Relaxed structures: Fm-3m YN(100) on Fm-3m LiCl(100)

1 cell of YN(100) on 1 of LiCl(100), with [01-1] along [011]; the film is strained by +4.0% and +4.0% in the plane and −1.6% along its normal. The learned potential PET-MAD placed the film on the substrate, for up to three pairs of terminations. DFT then relaxed up to 6 Å on each side of the interface, with the rest of the substrate held and the rest of the film rigid, and the same atoms of each slab alone.

The interface (8 Cl, 8 Li, 10 N and 10 Y atoms), relaxed in r2SCAN+rVV10:
36
Lattice="3.5939 0 0 0 3.5939 0 0 0 56" pbc="T T F"
Cl 0.003 3.591 6.985
Li 1.8 1.8 7.161
Li 0.009 0.006 9.526
Cl 1.797 1.795 9.591
Cl 0 0 12.11
Li 1.797 1.797 12.11
Li 0 0 14.651
Cl 1.797 1.797 14.651
Cl 0 0 17.193
Li 1.797 1.797 17.193
Li 0 0 19.734
Cl 1.797 1.797 19.734
Li 1.796 1.799 22.204
Cl 3.593 0.002 22.289
Cl 1.796 1.8 24.809
Li 3.593 0.005 25.29
N 3.592 0.004 27.514
Y 1.798 1.805 27.53
Y 0.001 0.007 29.866
N 1.796 1.803 29.863
N 0 0.007 32.269
Y 1.797 1.804 32.269
Y 0 0.007 34.673
N 1.797 1.804 34.673
N 0 0.007 37.078
Y 1.797 1.804 37.078
Y 0 0.007 39.482
N 1.797 1.804 39.482
N 0 0.007 41.886
Y 1.797 1.804 41.886
Y 0 0.007 44.291
N 1.797 1.804 44.291
N 3.585 0.004 46.72
Y 1.803 1.806 46.705
Y 0.001 0.005 49.028
N 1.788 1.799 49.006

The strained slab of Fm-3m YN(100) alone (10 N and 10 Y atoms), relaxed in r2SCAN+rVV10:
20
Lattice="3.5939 0 0 0 3.5939 0 0 0 34.56" pbc="T T F"
Y 1.815 1.803 6.537
N 3.576 0.006 6.57
N 1.802 1.804 8.843
Y 0.011 0.005 8.863
N 0.008 0.006 11.268
Y 1.805 1.803 11.268
Y 0.008 0.006 13.672
N 1.805 1.803 13.672
N 0.008 0.006 16.077
Y 1.805 1.803 16.077
Y 0.008 0.006 18.481
N 1.805 1.803 18.481
N 0.008 0.006 20.886
Y 1.805 1.803 20.886
Y 0.008 0.006 23.29
N 1.805 1.803 23.29
N 3.593 0.003 25.72
Y 1.811 1.805 25.704
Y 0.008 0.004 28.028
N 1.796 1.798 28.005
